Relaxed crystal structures

MnCo10B3 (Fm-3m), relaxed in r2SCAN:
{"group": "Fm-3m", "cell": {"a": 10.372}, "sites": [["Mn", "8c", 0.25, 0.25, 0.25], ["Co", "32f", 0.3817, 0.3817, 0.3817], ["Co", "48h", 0, 0.1682, 0.1682], ["B", "24e", 0.28, 0, 0]]}

MnCo2Si2 (P-3m1), relaxed in r2SCAN:
{"group": "P-3m1", "cell": {"a": 3.895, "c": 4.626}, "sites": [["Mn", "1a", 0, 0, 0], ["Co", "2d", "1/3", "2/3", 0.1701], ["Si", "2d", "1/3", "2/3", 0.6578]]}

MnCo6Ni6B (R-3), relaxed in r2SCAN:
{"group": "R-3", "cell": {"a": 9.133, "c": 6.2}, "sites": [["Mn", "3a", 0, 0, 0], ["Co", "18f", 0.081, 0.3131, -0.0066], ["Ni", "18f", 0.1359, 0.1918, 0.3239], ["B", "3b", 0, 0, 0.5]]}

Mn2Co12Ir12B (P3), relaxed in r2SCAN:
{"group": "P3", "cell": {"a": 9.69, "c": 4.221}, "sites": [["Mn", "1c", "2/3", "1/3", 0.25], ["Mn", "1b", "1/3", "2/3", 0.7456], ["Ir", "3d", 0.1333, 0.1875, 0.2398], ["Ir", "3d", 0.3659, 0.1068, 0.2528], ["Ir", "3d", 0.4367, 0.4117, 0.2474], ["Ir", "3d", 0.2029, 0.4851, 0.2454], ["Co", "3d", 0.8602, 0.8008, 0.7598], ["Co", "3d", 0.6401, 0.8986, 0.7428], ["Co", "3d", 0.5689, 0.584, 0.7488], ["Co", "3d", 0.7999, 0.5126, 0.75], ["B", "1a", 0, 0, 0.5365]]}

Mn3Co12Ir17B (P3m1), relaxed in r2SCAN:
{"group": "P3m1", "cell": {"a": 5.372, "c": 17.27}, "sites": [["B", "1a", 0, 0, 0.0001], ["Mn", "1c", "2/3", "1/3", 0.0578], ["Ir", "3d", 0.172, 0.828, 0.0773], ["Co", "1a", 0, 0, 0.1941], ["Co", "3d", 0.5082, 0.4918, 0.1939], ["Ir", "1c", "2/3", "1/3", 0.3164], ["Ir", "3d", 0.1673, 0.8327, 0.3139], ["Co", "1a", 0, 0, 0.436], ["Co", "3d", 0.4991, 0.5009, 0.4345], ["Mn", "1c", "2/3", "1/3", 0.5587], ["Ir", "3d", 0.1662, 0.8338, 0.5549], ["Ir", "1b", "1/3", "2/3", 0.6842], ["Ir", "3d", 0.8331, 0.1669, 0.687], ["Co", "1a", 0, 0, 0.8055], ["Co", "3d", 0.4938, 0.5062, 0.8054], ["Mn", "1b", "1/3", "2/3", 0.9419], ["Ir", "3d", 0.8285, 0.1715, 0.9224]]}

Mn2Co8Ir10B (R-3m), relaxed in r2SCAN:
{"group": "R-3m", "cell": {"a": 5.382, "c": 32.403}, "sites": [["B", "3a", 0, 0, 0], ["Mn", "6c", 0, 0, 0.3691], ["Ir", "18h", 0.8275, 0.1725, 0.0396], ["Co", "6c", 0, 0, 0.1019], ["Co", "18h", 0.4944, 0.5056, 0.1024], ["Ir", "3b", 0, 0, 0.5], ["Ir", "9d", 0.5, 0, 0.5]]}

Mn2Co8Pt10B (R-3m), relaxed in r2SCAN:
{"group": "R-3m", "cell": {"a": 5.444, "c": 33.419}, "sites": [["B", "3a", 0, 0, 0], ["Mn", "6c", 0, 0, 0.3684], ["Pt", "18h", 0.8291, 0.1709, 0.04], ["Co", "6c", 0, 0, 0.1032], ["Co", "18h", 0.495, 0.505, 0.1025], ["Pt", "3b", 0, 0, 0.5], ["Pt", "9d", 0.5, 0, 0.5]]}

Mn2Co8Ru10B (R-3m), relaxed in r2SCAN:
{"group": "R-3m", "cell": {"a": 5.333, "c": 31.935}, "sites": [["B", "3a", 0, 0, 0], ["Mn", "6c", 0, 0, 0.3659], ["Ru", "18h", 0.825, 0.175, 0.0389], ["Co", "6c", 0, 0, 0.1024], ["Co", "18h", 0.496, 0.504, 0.1025], ["Ru", "3b", 0, 0, 0.5], ["Ru", "9d", 0.5, 0, 0.5]]}

Mn2Co8Ir10B (R3m), relaxed in r2SCAN:
{"group": "R3m", "cell": {"a": 5.364, "c": 32.24}, "sites": [["B", "3a", 0, 0, 0.7978], ["Mn", "3a", 0, 0, 0.3662], ["Mn", "3a", 0, 0, 0.6326], ["Ir", "9b", 0.8331, 0.1669, 0.035], ["Ir", "9b", 0.1668, 0.8332, 0.9648], ["Co", "3a", 0, 0, 0.0985], ["Co", "9b", 0.4891, 0.5109, 0.0984], ["Co", "3a", 0, 0, 0.9022], ["Co", "9b", 0.5022, 0.4978, 0.9011], ["Ir", "3a", 0, 0, 0.5027], ["Ir", "9b", 0.8401, 0.1599, 0.1694]]}

Mn2Co8Ir10B (P-6m2), relaxed in r2SCAN:
{"group": "P-6m2", "cell": {"a": 5.35, "c": 11.034}, "sites": [["B", "1a", 0, 0, 0], ["Mn", "2h", "1/3", "2/3", 0.1235], ["Ir", "6n", 0.8284, 0.1716, 0.1259], ["Co", "2g", 0, 0, 0.3083], ["Co", "6n", 0.4971, 0.5029, 0.3127], ["Ir", "1d", "1/3", "2/3", 0.5], ["Ir", "3k", 0.8341, 0.1659, 0.5]]}

Mn2Co8Ir10B (P63/mmc), relaxed in r2SCAN:
{"group": "P6_3/mmc", "cell": {"a": 5.383, "c": 21.715}, "sites": [["B", "2a", 0, 0, 0], ["Mn", "4f", "1/3", "2/3", 0.0493], ["Ir", "12k", 0.8278, 0.6556, 0.0603], ["Co", "4e", 0, 0, 0.1539], ["Co", "12k", 0.4939, 0.9878, 0.1545], ["Ir", "2c", "1/3", "2/3", 0.25], ["Ir", "6h", 0.8325, 0.665, 0.25]]}
